Relaxed point defects in AgGaGe2O6 (C2/c)

Each is one defect in a periodic cell, named by the atoms that it adds and removes. Nearby atoms may have rearranged, and its site needn't be the most stable one. Unless it was free, the lattice is the bulk crystal's, which may come from another functional.

Ga in place of one O atom (Ag8Ga9Ge16O47, charge -3), relaxed in r2SCAN:
80
Lattice="-9.9854 0 0.0313 -1.6437 8.9597 5.2634 1.6437 8.9597 -5.2634" pbc="T T T"
O -7.575 9.299 -4.647
Ge -5.863 9.597 -4.099
Ag -3.744 7.187 -4.012
Ga 1.226 7.987 -3.95
Ge -1.618 9.881 -3.763
O -0.387 6.989 -3.691
Ga -5.844 11.796 -3.533
O 0.058 9.636 -3.272
O -5.549 8.36 -2.795
O -2.748 9.019 -2.698
O -0.569 4.392 -2.554
O -7.691 4.383 -2.471
O -0.528 13.498 -2.514
O -3.341 3.804 -1.961
O -8.33 8.229 -1.951
O -3.276 12.897 -1.856
Ge -1.674 3.537 -1.465
O -3.058 6.473 -1.49
Ge -6.64 7.99 -1.464
Ag -4.597 10.776 -1.516
O -8.064 10.902 -1.376
Ge -7.386 12.544 -1.38
Ge -1.603 12.641 -1.402
O -3.107 15.495 -1.371
Ga -4.622 5.28 -1.313
Ag 0.247 6.367 -1.34
Ga 0.4 9.823 -1.317
Ga -4.604 14.308 -1.258
Ge -2.532 8.098 -1.172
Ag -9.477 15.223 -1.205
O -1.119 10.998 -1.096
O -6.11 15.477 -1.001
O -6.057 6.463 -0.886
Ge -7.582 3.541 -0.772
O -5.731 3.809 -0.705
O -0.838 8.347 -0.681
O -5.789 12.843 -0.562
O -3.608 0.126 -0.06
O -8.554 5.004 -0.127
O -3.625 9.038 -0.138
O -6.356 9.1 -0.082
O -8.493 13.147 -0.021
O -1.364 4.357 0.1
O -1.315 13.535 0.125
O -4.123 5.153 0.698
O -9.182 9.652 0.68
O -4.166 14.144 0.735
Ge -7.46 9.858 1.086
O -3.862 11.496 1.148
O -9.074 15.61 1.14
Ge -2.426 5.297 1.164
Ge -2.481 14.296 1.212
Ag -10.107 2.63 1.307
O -3.623 2.6 1.289
Ga -5.265 3.632 1.348
O -1.929 6.96 1.297
Ag -5.36 7.201 1.315
Ga -0.444 8.182 1.321
Ga -5.427 12.645 1.347
Ge -3.371 9.863 1.43
Ag -10.354 11.658 1.432
O -8.792 7.19 1.484
Ge -8.373 14.042 1.507
Ge -8.341 5.487 1.57
O -6.853 11.406 1.575
O -1.707 9.609 1.939
O -6.652 14.124 2.003
O -6.642 5.458 2.093
O -4.467 8.989 2.515
O -7.19 8.95 2.615
O -9.563 4.953 2.775
O -10.076 8.326 3.301
Ge -8.341 8.025 3.611
O -9.986 11.053 3.712
Ga -1.295 9.728 3.971
Ag -6.507 10.755 4.034
Ge -4.231 8.168 4.086
O -2.88 10.845 4.135
O -2.546 8.198 4.55
O -8.085 8.982 5.128

Ga in place of one O atom (Ag8Ga9Ge16O47, charge +2, atomic moments summing to 0.8 μB), loosely relaxed in r2SCAN:
80
Lattice="-9.9854 0 0.0313 -1.6437 8.9597 5.2634 1.6437 8.9597 -5.2634" pbc="T T T"
O -2.029 8.853 -5.072
O -7.454 9.703 -4.579
Ge -5.696 9.844 -4.179
Ga -8.654 8.181 -3.982
Ag -3.866 7.22 -3.728
Ge -1.697 9.916 -3.482
O 0.037 9.562 -3.309
O -7.775 13.057 -2.614
O -0.553 4.762 -2.533
O -2.868 8.988 -2.534
O -5.609 9.073 -2.52
O -8.37 8.249 -1.976
O -3.347 12.754 -1.958
O -3.303 3.931 -1.923
O -1.116 10.924 -1.575
Ge -1.59 3.788 -1.478
Ge -6.652 8.071 -1.507
Ge -1.643 12.606 -1.529
O -6.239 6.376 -1.43
O -3.219 6.553 -1.409
Ga -4.646 5.307 -1.284
Ga -9.567 9.689 -1.282
Ag -4.626 10.808 -1.265
Ga -4.519 14.293 -1.266
Ge -7.469 3.518 -1.224
Ag -9.465 6.344 -1.171
Ag -9.593 15.248 -1.221
O -1.027 2.18 -1.133
Ge -7.481 12.48 -0.956
O -5.895 15.81 -1.005
Ge -2.663 8.128 -0.949
O -7.939 10.78 -0.919
O -5.81 3.787 -0.665
O -0.91 8.307 -0.652
O -5.785 12.839 -0.593
O -8.644 4.324 -0.148
O -8.566 13.466 0.01
O -1.37 4.647 0.079
O -3.708 9.113 0.099
O -1.4 13.276 0.094
O -6.482 8.698 0.15
O -4.248 5.148 0.685
O -9.246 9.48 0.711
O -4.159 14.216 0.665
Ge -7.505 9.883 1.015
O -1.894 15.982 1.004
O -3.948 2.441 1.079
Ge -2.553 5.424 1.127
Ge -2.443 14.323 1.089
O -8.813 15.962 1.134
Ag -0.632 2.616 1.295
Ga -5.404 3.654 1.343
O -2.211 7.131 1.279
Ga -0.721 8.303 1.307
Ag -10.316 11.576 1.279
O -3.821 11.587 1.328
O -8.881 6.505 1.427
Ag -5.315 7.202 1.422
Ga -5.369 12.685 1.359
O -7.045 2.63 1.48
Ge -8.263 4.775 1.5
O -6.805 11.379 1.594
Ge -8.317 14.353 1.578
Ge -3.465 9.922 1.689
O -1.721 9.761 2.037
O -6.601 14.103 1.963
O -6.637 5.154 2.065
O -9.434 13.377 2.542
O -7.403 8.896 2.63
O -2.235 4.627 2.695
Ge -8.463 7.466 2.861
O -4.491 9.116 2.894
O -10.076 8.136 3.164
O -4.664 6.491 3.714
O -9.568 10.825 3.738
Ag -5.962 10.917 3.914
Ga -11.204 9.891 4.016
Ge -4.104 8.025 4.356
O -2.388 8.422 4.573
Ga -7.183 8.948 4.759

Ga in place of one O atom (Ag8Ga9Ge16O47, charge +4, atomic moments summing to 0.8 μB), loosely relaxed in r2SCAN:
80
Lattice="-9.9854 0 0.0313 -1.6437 8.9597 5.2634 1.6437 8.9597 -5.2634" pbc="T T T"
O -7.456 9.78 -4.401
O -7.112 7.109 -4.057
Ge -6.096 8.651 -4.099
O -0.386 7.094 -3.948
Ga 1.071 8.222 -3.908
Ag -3.554 7.037 -3.824
Ge -1.867 9.613 -3.743
Ga -7.654 11.576 -3.506
O -0.123 9.629 -3.26
O -0.468 4.653 -2.632
O -2.889 8.861 -2.552
O -7.779 4.496 -2.518
O -5.605 8.948 -2.437
O -7.62 13.235 -2.449
O -3.347 3.849 -1.962
O -8.371 8.287 -1.953
O -3.192 12.738 -1.97
Ge -1.586 3.618 -1.739
Ag -4.509 10.811 -1.629
O -7.923 10.946 -1.589
Ge -1.461 12.738 -1.547
O -6.196 6.351 -1.437
Ag -9.466 15.225 -1.36
Ga -4.56 5.286 -1.299
Ge -6.71 8.026 -1.347
Ga 0.408 9.798 -1.307
Ga -4.429 14.231 -1.348
O -0.996 2.076 -1.161
Ag -9.495 6.186 -1.163
O -3.036 6.481 -1.194
O -0.891 11.152 -1.132
Ge -7.524 3.529 -1.004
Ge -2.527 8.135 -0.923
O -0.79 8.372 -0.683
Ge -7.394 12.453 -0.722
O -5.628 12.77 -0.65
O -5.811 3.715 -0.552
O -1.33 4.546 -0.132
O -3.61 9.24 -0.043
O -1.209 13.665 -0.048
O -8.49 13.589 0.11
O -6.377 17.629 0.073
O -6.38 8.763 0.21
O -8.451 3.952 0.501
O -4.144 5.167 0.623
O -4.079 14.163 0.603
O -9.105 9.632 0.652
Ge -2.416 5.539 0.867
O -8.932 6.817 1.05
O -6.931 11.513 1.027
Ag -1.634 2.683 1.09
Ge -2.378 14.375 1.056
O -4.01 2.309 1.172
O -2.028 7.195 1.248
Ge -7.437 9.823 1.156
Ga -5.195 3.771 1.325
Ga -10.349 8.173 1.291
Ag -10.348 11.727 1.328
Ga -5.273 12.665 1.302
Ag -5.251 7.153 1.397
O -3.675 11.621 1.524
Ge -3.266 9.906 1.565
Ge -8.268 14.357 1.738
Ge -8.246 5.421 1.859
O -1.551 9.695 1.945
O -6.513 4.995 1.986
O -6.529 14.121 1.984
O -2.167 4.653 2.467
O -4.358 9.061 2.666
O -7.172 9.173 2.776
O -9.957 8.236 3.258
O -7.741 6.394 3.575
O -4.607 6.485 3.701
Ge -8.24 8.087 3.657
O -9.612 10.876 3.784
Ga -11.177 9.835 3.89
Ag -6.043 10.812 3.951
Ge -4.077 8.089 4.149
O -2.371 8.384 4.647
O -5.307 8.838 5.202

Ga in place of one O atom (Ag8Ga9Ge16O47, charge -2, atomic moments summing to 0.7 μB), loosely relaxed in r2SCAN:
80
Lattice="-9.9854 0 0.0313 -1.6437 8.9597 5.2634 1.6437 8.9597 -5.2634" pbc="T T T"
O -7.574 9.362 -4.648
Ag -3.712 7.196 -3.998
Ga 1.233 8.015 -3.974
Ge -5.881 9.6 -4.023
O -0.355 7.002 -3.715
Ge -1.641 9.883 -3.727
O 0.061 9.686 -3.265
Ga -5.797 11.712 -3.239
O -5.538 8.326 -2.759
O -2.773 9.012 -2.669
O -0.556 4.443 -2.517
O -0.574 13.486 -2.545
O -8.337 8.225 -1.979
O -3.349 3.814 -1.943
O -3.311 12.885 -1.85
Ge -6.661 7.946 -1.453
Ge -1.671 3.575 -1.444
O -3.097 6.469 -1.428
Ge -7.344 12.494 -1.408
Ge -1.629 12.644 -1.41
O -3.078 15.468 -1.382
Ga -4.642 5.284 -1.304
Ag 0.369 6.306 -1.29
Ga 0.377 9.792 -1.306
Ag -4.537 10.779 -1.272
Ga -4.616 14.35 -1.254
Ag -9.489 15.222 -1.289
O -1.138 10.988 -1.166
O -1.164 1.939 -1.119
Ge -7.51 3.641 -1.121
Ge -2.55 8.092 -1.143
O -6.106 15.564 -1.054
O -8.021 10.835 -1.021
O -6.186 6.35 -0.945
O -5.78 3.728 -0.748
O -0.85 8.303 -0.701
O -5.794 12.935 -0.529
O -8.542 4.625 -0.052
O -3.607 9.016 -0.055
O -8.486 13.228 -0.133
O -6.382 0.126 -0.04
O -3.587 0.076 -0.011
O -6.363 8.983 -0.03
O -1.392 4.406 0.114
O -1.321 13.496 0.136
O -4.194 5.133 0.685
O -9.284 9.635 0.713
O -4.15 14.168 0.765
Ge -7.533 9.949 0.927
O -8.893 7.079 1.087
O -9.001 15.712 1.07
O -3.728 2.571 1.234
Ge -2.491 5.329 1.155
O -3.853 11.493 1.188
Ge -2.46 14.309 1.221
Ag -10.113 2.661 1.341
O -2.005 6.991 1.349
Ag -5.402 7.231 1.332
Ga -0.45 8.146 1.316
Ga -5.327 3.637 1.37
Ag -10.388 11.614 1.373
Ga -5.415 12.664 1.355
Ge -8.314 14.137 1.36
Ge -8.347 5.486 1.534
Ge -3.364 9.858 1.508
O -6.856 11.436 1.546
O -1.685 9.62 1.992
O -6.654 14.132 2.008
O -6.664 5.468 2.077
O -7.278 9.005 2.507
O -4.477 9.01 2.587
O -9.399 13.404 2.566
O -9.561 4.907 2.697
O -10.007 8.309 3.287
Ge -8.276 8.186 3.706
Ag -6.295 10.719 3.914
O -9.83 11.019 3.851
Ga -1.26 9.732 3.965
Ge -4.206 8.137 4.126
O -2.51 8.207 4.545

Ga in place of one Ag atom (Ag7Ga9Ge16O48, charge +2), loosely relaxed in r2SCAN:
80
Lattice="-9.9854 0 0.0313 -1.6437 8.9597 5.2634 1.6437 8.9597 -5.2634" pbc="T T T"
O -7.759 10.138 -4.418
Ge -5.944 10.094 -4.223
Ag -3.894 7.199 -3.985
Ga 1.221 8.247 -3.923
O -0.183 6.962 -3.755
O -7.09 7.223 -3.768
Ge -1.816 9.736 -3.703
Ga 1.06 11.659 -3.463
O -0.052 9.913 -3.363
O -0.455 12.924 -2.796
O -7.708 13.172 -2.732
O -2.712 8.646 -2.616
O -5.677 9.349 -2.612
O -3.33 3.735 -2.011
O -8.415 8.445 -1.976
O -3.31 12.78 -1.97
Ge -6.648 8.154 -1.711
Ge -1.606 3.523 -1.645
O -8.442 11.172 -1.585
Ge -1.638 12.445 -1.504
Ag 0.428 6.3 -1.432
O -5.935 6.585 -1.385
Ga -4.508 5.257 -1.317
Ag -4.454 10.741 -1.281
Ga -4.523 14.321 -1.28
Ag 0.306 15.223 -1.344
Ga 0.284 9.724 -1.199
O -2.788 6.189 -1.066
O -1.321 10.763 -1.146
O -2.823 15.302 -1.107
O -5.923 15.626 -1.089
Ge -7.499 3.716 -1.039
Ge -2.48 7.929 -0.998
Ge -7.501 12.543 -0.884
O -5.769 3.906 -0.687
O -5.758 12.857 -0.742
O -0.771 8.152 -0.575
O -8.534 4.8 -0.071
O -6.464 8.902 -0.054
O -8.454 13.805 -0.05
O -6.536 0.137 0.03
O -1.276 13.365 -0.01
O -3.613 17.816 0.018
O -1.314 3.901 0.134
O -3.611 8.743 0.071
O -4.111 5.037 0.734
O -9.205 9.641 0.699
O -4.138 14.07 0.677
O -7.098 11.563 0.881
Ge -2.369 5.142 0.997
Ge -7.481 9.825 1.038
Ge -2.411 14.351 0.976
O -4.051 11.267 1.067
O -4.173 2.295 1.185
O -7.097 2.797 1.184
Ag -5.425 7.133 1.196
Ga -5.369 12.634 1.244
Ga -5.421 3.705 1.352
Ga -10.376 8.054 1.422
Ag -10.374 11.65 1.412
Ge -8.303 5.351 1.606
O -1.678 6.621 1.595
O -8.75 7.047 1.611
Ge -3.37 9.742 1.586
Ge -8.254 14.469 1.623
O -1.634 9.495 1.895
O -6.576 5.253 2.035
O -6.541 14.104 1.977
O -4.413 8.715 2.612
O -2.196 13.416 2.563
O -9.34 13.476 2.603
O -7.237 9.257 2.697
O -10.017 8.369 3.394
O -2.903 10.773 3.639
Ge -8.274 8.191 3.716
Ga -1.258 9.834 3.857
O -9.808 11.089 3.883
Ag -6.174 10.797 4.006
Ge -4.097 8.054 4.224
O -2.386 8.355 4.689

Ga in place of one Ag atom (Ag7Ga9Ge16O48, charge +1, atomic moments summing to 0.8 μB), loosely relaxed in r2SCAN:
80
Lattice="-9.9854 0 0.0313 -1.6437 8.9597 5.2634 1.6437 8.9597 -5.2634" pbc="T T T"
O -7.584 9.724 -4.581
Ge -5.861 9.919 -4.188
Ag -3.86 7.147 -4.005
Ga -8.728 8.213 -3.914
O -0.184 6.956 -3.785
O -7.081 7.134 -3.741
Ge -1.764 9.713 -3.738
Ga -8.887 11.844 -3.384
O -0.033 9.734 -3.296
O -0.511 13.089 -2.767
O -2.748 8.69 -2.665
O -7.739 4.512 -2.615
O -5.597 9.198 -2.576
O -7.696 13.341 -2.595
O -3.354 3.772 -2.015
O -3.341 12.753 -1.973
O -8.383 8.388 -1.949
Ge -1.633 3.554 -1.604
Ge -6.647 8.106 -1.633
O -8.415 11.197 -1.583
Ge -1.655 12.478 -1.511
Ag 0.426 6.286 -1.38
Ag 0.353 15.211 -1.373
Ga -4.557 5.278 -1.285
Ga 0.288 9.716 -1.268
Ag -4.483 10.748 -1.278
Ga -4.505 14.299 -1.325
O -2.86 15.304 -1.262
O -5.982 6.559 -1.167
O -1.291 10.807 -1.165
O -5.936 15.575 -1.167
O -2.911 6.3 -1.112
Ge -7.527 3.659 -1.03
Ge -2.516 8.01 -1.035
Ge -7.477 12.55 -0.856
O -5.795 3.832 -0.675
O -5.741 12.852 -0.687
O -0.801 8.17 -0.599
O -6.4 0.081 0.016
O -8.572 4.686 -0.02
O -3.578 8.89 0.045
O -6.438 8.978 -0.046
O -1.311 13.373 0
O -8.521 13.731 -0.033
O -1.362 4.197 0.053
O -4.174 5.055 0.711
O -9.215 9.648 0.655
O -4.136 14.125 0.671
O -7.103 11.58 0.936
Ge -2.447 5.257 1.007
Ge -7.503 9.848 1.039
Ge -2.412 14.332 1.034
O -3.988 11.359 1.105
O -4.058 2.324 1.194
Ag -5.416 7.156 1.222
O -7.077 2.643 1.251
Ga -5.432 3.637 1.327
Ga -5.359 12.674 1.277
Ga -10.384 8.093 1.394
Ag -0.433 11.637 1.384
O -8.749 7.063 1.459
Ge -8.298 5.378 1.603
O -1.781 6.75 1.605
Ge -3.342 9.813 1.604
Ge -8.303 14.394 1.611
O -1.619 9.543 1.943
O -6.578 5.191 1.999
O -6.587 14.115 2.008
O -4.426 8.782 2.571
O -2.211 13.429 2.595
O -7.231 9.243 2.68
O -9.978 8.329 3.359
Ge -8.246 8.178 3.705
O -2.89 10.81 3.718
O -9.806 11.054 3.812
Ga -1.244 9.785 3.937
Ag -6.137 10.795 3.99
Ge -4.115 8.035 4.155
O -2.418 8.28 4.623
O -5.237 8.879 5.224

Ga in place of one Ge atom (Ag8Ga9Ge15O48, charge -1), loosely relaxed in r2SCAN:
80
Lattice="-9.9854 0 0.0313 -1.6437 8.9597 5.2634 1.6437 8.9597 -5.2634" pbc="T T T"
O -7.583 9.59 -4.616
Ga -5.814 9.815 -4.173
O -7.267 6.898 -4.02
Ag -3.803 7.173 -3.904
Ga -8.735 8.157 -3.922
O -0.337 7.052 -3.814
Ge -1.661 9.856 -3.761
O 0.025 9.683 -3.255
O -2.75 9.036 -2.639
O -7.782 13.418 -2.592
O -0.573 4.559 -2.548
O -5.517 9.035 -2.534
O -0.558 13.433 -2.516
O -7.724 4.419 -2.448
O -3.311 3.807 -1.981
O -8.323 8.311 -1.947
O -3.344 12.749 -1.937
Ge -1.626 3.623 -1.473
O -3.022 6.488 -1.527
Ge -6.606 8.132 -1.503
O -8.015 10.943 -1.363
Ge -1.652 12.574 -1.421
O -6.184 15.324 -1.435
Ga -4.542 5.332 -1.318
Ag -9.378 6.258 -1.273
Ga -9.563 9.799 -1.261
Ag -4.58 10.76 -1.348
Ga -4.566 14.26 -1.309
O -6.092 6.483 -1.239
Ag -9.522 15.218 -1.202
Ge -2.484 8.101 -1.139
O -1.094 10.969 -1.052
Ge -7.52 12.578 -1.03
Ge -7.437 3.493 -0.849
O -5.69 3.852 -0.68
O -0.784 8.27 -0.666
O -5.796 12.766 -0.627
O -3.574 8.91 -0.01
O -1.373 4.414 0.103
O -8.569 4.497 0.091
O -6.367 8.933 0.08
O -8.602 13.381 0.11
O -1.404 13.504 0.082
O -6.345 17.753 0.053
O -4.125 5.192 0.676
O -9.161 9.629 0.697
O -4.183 14.159 0.664
O -6.921 2.592 1.076
O -3.843 11.461 1.087
O -3.805 2.54 1.226
Ge -2.437 5.315 1.194
O -8.857 6.965 1.171
Ge -7.457 9.818 1.15
Ge -2.491 14.372 1.175
Ag -10.219 2.65 1.338
Ga -5.354 3.665 1.306
Ag -5.368 7.164 1.306
Ga -10.385 8.115 1.339
Ga -5.377 12.611 1.33
O -1.912 6.948 1.461
Ge -3.307 9.849 1.495
O -6.889 11.43 1.48
Ag -10.347 11.676 1.45
Ge -8.299 5.386 1.65
Ge -8.355 14.258 1.675
O -6.566 5.138 1.982
O -1.613 9.619 1.958
O -6.605 14.103 1.986
O -4.431 9.019 2.583
O -7.2 8.94 2.681
O -9.997 8.248 3.297
O -4.737 6.512 3.784
Ge -8.292 8.054 3.758
O -9.677 10.915 3.817
Ga -11.206 9.757 3.983
Ag -6.271 10.765 3.956
O -2.761 10.933 3.978
Ge -4.165 8.124 4.108
O -2.468 8.248 4.563
O -5.218 9.022 5.214

Ge in place of one O atom (Ag8Ga8Ge17O47, charge +2), loosely relaxed in r2SCAN:
80
Lattice="-9.9854 0 0.0313 -1.6437 8.9597 5.2634 1.6437 8.9597 -5.2634" pbc="T T T"
O -2.108 8.965 -5.034
O -7.413 9.631 -4.548
Ge -5.692 9.91 -4.079
Ga -8.69 8.15 -3.974
Ag -3.748 7.166 -3.581
O -5.364 11.541 -3.518
O 0.043 9.607 -3.318
Ge -1.693 10.028 -3.325
O -5.513 8.765 -2.67
O -7.797 13.135 -2.715
O -0.654 4.782 -2.562
O -2.794 8.952 -2.434
O -8.351 8.22 -2.005
O -3.423 3.857 -1.924
O -3.346 12.791 -1.946
Ge -1.675 3.673 -1.611
Ge -6.639 7.984 -1.555
O -1.113 10.993 -1.616
Ge -1.64 12.691 -1.547
O -6.315 15.049 -1.47
O -3.222 6.552 -1.373
O -6.261 6.31 -1.277
Ga -9.522 9.724 -1.321
Ga -4.59 14.218 -1.33
Ag -9.52 15.291 -1.279
Ga -4.664 5.269 -1.247
Ag -9.565 6.339 -1.225
Ag -4.574 10.685 -1.239
Ge -7.539 3.647 -1.103
O -7.904 10.803 -1.104
Ge -7.452 12.512 -1.086
Ge -2.579 8.082 -0.799
O -0.81 8.33 -0.668
O -5.831 3.722 -0.624
O -5.745 12.672 -0.632
O -1.435 4.459 0.005
O -8.609 4.553 -0.013
O -6.347 8.839 -0.03
O -8.607 13.334 -0.031
O -1.421 13.34 0.085
O -3.599 9.16 0.192
O -4.248 14.215 0.65
O -4.238 5.162 0.685
O -9.206 9.609 0.653
Ge -7.446 9.914 0.871
Ge -2.524 5.374 1.039
O -2.019 16.031 1.027
O -3.985 2.465 1.114
O -2.061 7.078 1.116
Ge -2.523 14.35 1.059
O -8.933 15.842 1.098
Ag -0.472 2.605 1.187
Ga -0.482 8.216 1.308
Ag -10.378 11.589 1.325
Ga -5.412 12.665 1.335
Ga -5.452 3.666 1.359
Ag -5.314 7.272 1.402
O -8.87 6.915 1.475
O -6.849 11.43 1.512
O -3.774 11.63 1.476
Ge -8.368 14.248 1.498
Ge -8.311 5.199 1.636
Ge -3.349 9.954 1.81
O -6.569 5.173 1.91
O -6.651 14.133 1.938
O -1.604 9.679 2.029
O -7.222 8.966 2.424
O -9.466 13.36 2.574
O -2.239 4.717 2.68
O -4.464 9.118 2.916
Ge -8.283 7.716 3.152
O -9.994 8.266 3.289
O -4.822 6.558 3.78
Ag -6.257 10.786 3.862
Ga -11.118 9.817 4.014
O -9.564 10.918 3.957
O -2.667 11.043 3.961
Ge -4.165 8.058 4.402
O -2.43 8.411 4.609
Ge -7.262 8.825 5.095

Ge in place of one O atom (Ag8Ga8Ge17O47, charge +4), loosely relaxed in r2SCAN:
80
Lattice="-9.9854 0 0.0313 -1.6437 8.9597 5.2634 1.6437 8.9597 -5.2634" pbc="T T T"
O -7.469 9.484 -4.371
Ge -6.091 8.327 -4.218
Ag -3.371 7.185 -3.961
Ga 0.987 8.213 -3.891
Ge -1.713 9.933 -3.806
O -0.4 7.019 -3.664
O -0.014 9.766 -3.268
Ge -6.771 11.076 -3.223
O -2.831 9.319 -2.586
O -7.536 13.065 -2.559
O -5.612 8.701 -2.547
O -3.153 12.743 -1.985
O -3.429 3.898 -1.945
O -8.412 8.221 -1.929
Ag -4.6 10.784 -1.727
Ge -1.693 3.582 -1.639
O -3.185 6.714 -1.575
O -7.81 10.809 -1.561
O -6.15 15.179 -1.575
Ge -1.447 12.722 -1.485
Ga -4.551 5.405 -1.355
Ge -6.746 7.931 -1.358
Ag 0.418 15.29 -1.382
Ga 0.39 9.756 -1.306
Ga -4.434 14.192 -1.32
O -8.127 2.08 -1.18
O -6.252 6.273 -1.228
Ag 0.282 6.275 -1.157
Ge -2.597 8.287 -1.129
Ge -7.573 3.717 -0.958
O -0.817 11.175 -1.031
O -1.103 2.08 -0.927
Ge -7.365 12.399 -0.785
O -0.886 8.386 -0.658
O -5.6 12.68 -0.641
O -5.853 3.724 -0.51
O -1.423 4.686 -0.181
O -3.659 9.25 -0.074
O -8.557 13.473 -0.056
O -1.244 13.77 -0.057
O -6.446 17.423 -0.09
O -3.652 17.873 0.033
O -6.406 8.827 0.125
O -8.561 4.652 0.193
O -4.13 5.334 0.586
O -4.075 14.123 0.633
O -9.164 9.629 0.651
O -3.773 2.599 1.016
Ge -2.417 5.495 1.021
O -6.997 11.516 1.036
Ge -7.478 9.809 1.133
Ag -0.66 2.943 1.23
Ge -2.39 14.327 1.165
O -8.843 15.866 1.189
Ga -5.125 3.865 1.285
Ga -0.498 8.258 1.328
Ga -5.319 12.687 1.34
O -2.022 7.138 1.405
Ag -5.363 7.185 1.396
Ag -0.445 11.689 1.365
Ge -3.357 9.898 1.542
O -8.849 7.066 1.564
O -3.783 11.592 1.588
Ge -8.303 14.175 1.565
Ge -8.233 5.399 1.842
O -6.583 14.161 1.91
O -6.506 4.957 2.005
O -1.662 9.745 2.022
O -2.096 4.539 2.515
O -4.469 9.095 2.646
O -2.118 13.393 2.646
O -7.254 9.111 2.741
O -9.411 13.378 2.652
Ge -8.362 7.887 3.424
O -10.089 8.352 3.351
O -4.727 6.55 3.711
Ga -1.263 9.882 3.973
Ag -6.339 10.8 3.983
Ge -4.19 8.152 4.129
O -2.501 8.345 4.679

Ge in place of one O atom (Ag8Ga8Ge17O47, charge -2), relaxed in r2SCAN:
80
Lattice="-9.9854 0 0.0313 -1.6437 8.9597 5.2634 1.6437 8.9597 -5.2634" pbc="T T T"
O -7.573 9.341 -4.655
Ge -5.84 9.537 -4.179
Ag -3.711 7.175 -4.036
Ga 1.192 8.037 -3.946
Ge -1.621 9.89 -3.762
O -0.401 6.988 -3.683
Ge -5.735 11.72 -3.592
O 0.051 9.625 -3.272
O -5.521 8.421 -2.787
O -2.752 9.045 -2.69
O -0.586 4.399 -2.565
O -0.533 13.519 -2.488
O -7.732 4.433 -2.43
O -3.345 3.799 -1.964
O -8.319 8.281 -1.943
O -3.287 12.875 -1.886
Ge -1.676 3.543 -1.464
O -3.031 6.475 -1.527
Ge -6.626 8.038 -1.472
Ag -4.61 10.757 -1.451
O -8.124 11.022 -1.532
Ge -1.614 12.627 -1.406
O -3.132 15.507 -1.361
Ga -4.591 5.319 -1.319
Ag 0.322 6.354 -1.348
Ga -9.567 9.831 -1.287
Ga -4.594 14.283 -1.275
Ge -2.509 8.099 -1.185
Ge -7.508 12.616 -1.174
Ag -9.512 15.247 -1.198
O -1.111 10.993 -1.081
O -6.157 15.377 -1.067
O -6.055 6.498 -0.905
Ge -7.557 3.549 -0.779
O -5.721 3.851 -0.709
O -0.814 8.334 -0.682
O -5.836 12.788 -0.579
O -3.615 0.153 -0.064
O -8.578 4.939 -0.073
O -3.616 8.978 -0.117
O -6.35 9.179 -0.113
O -1.355 4.341 0.107
O -8.606 13.202 0.097
O -1.353 13.535 0.115
O -4.095 5.173 0.686
O -9.14 9.648 0.658
O -4.19 14.111 0.709
Ge -7.434 9.835 1.13
O -3.895 11.467 1.096
Ge -2.4 5.292 1.174
Ge -2.507 14.302 1.206
O -9.063 15.69 1.166
Ag -10.109 2.627 1.296
O -3.599 2.619 1.305
Ga -5.215 3.665 1.317
O -1.896 6.947 1.317
Ag -5.347 7.203 1.305
Ga -0.442 8.185 1.306
Ge -3.366 9.851 1.426
Ag -10.372 11.67 1.445
Ga -5.431 12.626 1.36
O -8.79 7.145 1.546
Ge -8.316 5.438 1.606
O -6.894 11.421 1.576
Ge -8.395 14.137 1.602
O -1.693 9.624 1.927
O -6.657 14.142 2.005
O -6.601 5.404 2.06
O -4.464 8.984 2.513
O -7.167 8.911 2.633
O -9.534 4.809 2.763
O -10.083 8.326 3.289
Ge -8.354 7.944 3.555
O -9.95 11.055 3.728
Ga -1.294 9.743 3.953
Ge -4.241 8.177 4.091
Ag -6.55 10.754 4.058
O -2.878 10.846 4.094
O -2.557 8.214 4.567
O -8.069 8.856 5.101

Ge in place of one O atom (Ag8Ga8Ge17O47, charge +1, atomic moments summing to 0.8 μB), loosely relaxed in r2SCAN:
80
Lattice="-9.9854 0 0.0313 -1.6437 8.9597 5.2634 1.6437 8.9597 -5.2634" pbc="T T T"
O -2.06 9.079 -5.098
O -7.412 9.624 -4.571
Ge -5.671 9.89 -4.135
Ga -8.695 8.152 -3.973
O -5.354 11.529 -3.585
Ag -3.698 7.037 -3.521
Ge -1.683 10.01 -3.397
O 0.057 9.623 -3.324
O -7.805 13.145 -2.706
O -0.66 4.744 -2.558
O -5.548 8.885 -2.618
O -2.762 8.979 -2.437
O -8.364 8.216 -2.005
O -3.428 3.836 -1.921
O -3.344 12.784 -1.93
Ge -1.691 3.646 -1.6
Ge -6.644 8.004 -1.574
O -1.083 10.999 -1.57
Ge -1.631 12.678 -1.552
O -6.335 15.046 -1.602
O -6.235 6.331 -1.321
O -3.189 6.531 -1.348
Ga -9.537 9.736 -1.326
Ag -4.576 10.697 -1.266
Ga -4.595 14.206 -1.33
Ag -9.501 15.295 -1.281
Ga -4.665 5.244 -1.244
Ag -9.577 6.323 -1.209
Ge -7.566 3.688 -1.063
O -7.913 10.804 -1.125
Ge -7.473 12.513 -1.078
Ge -2.559 8.09 -0.828
O -0.796 8.321 -0.671
O -5.845 3.738 -0.625
O -5.762 12.685 -0.646
O -1.441 4.446 0.007
O -8.594 4.605 0.049
O -6.355 8.828 -0.035
O -8.607 13.359 -0.018
Ge -5.63 17.554 0.006
O -1.402 13.356 0.076
O -3.599 9.144 0.158
O -9.216 9.634 0.647
O -4.223 14.13 0.638
O -4.236 5.174 0.682
Ge -7.454 9.906 0.85
Ge -2.521 5.38 1.035
O -2.046 7.077 1.131
Ge -2.511 14.337 1.066
O -8.91 15.86 1.11
O -2.028 16.025 1.076
O -3.922 2.536 1.18
Ag -0.416 2.613 1.181
Ga -0.459 8.21 1.306
Ag -10.37 11.609 1.345
Ga -5.412 12.627 1.333
Ga -5.448 3.658 1.357
Ag -5.337 7.252 1.395
O -8.872 6.975 1.452
O -6.878 11.44 1.457
O -3.782 11.595 1.468
Ge -8.368 14.258 1.527
Ge -8.306 5.278 1.717
Ge -3.347 9.922 1.772
O -6.546 5.162 1.908
O -1.605 9.679 2.013
O -6.66 14.071 1.963
O -7.196 8.981 2.391
O -9.487 13.404 2.604
O -2.249 4.737 2.684
O -4.444 9.053 2.852
Ge -8.263 7.816 3.217
O -10.006 8.286 3.29
O -4.848 6.567 3.825
Ag -6.4 10.723 3.841
O -9.628 10.981 3.925
Ga -11.131 9.82 4.008
O -2.694 11.015 3.987
Ge -4.178 8.085 4.386
O -2.438 8.387 4.609
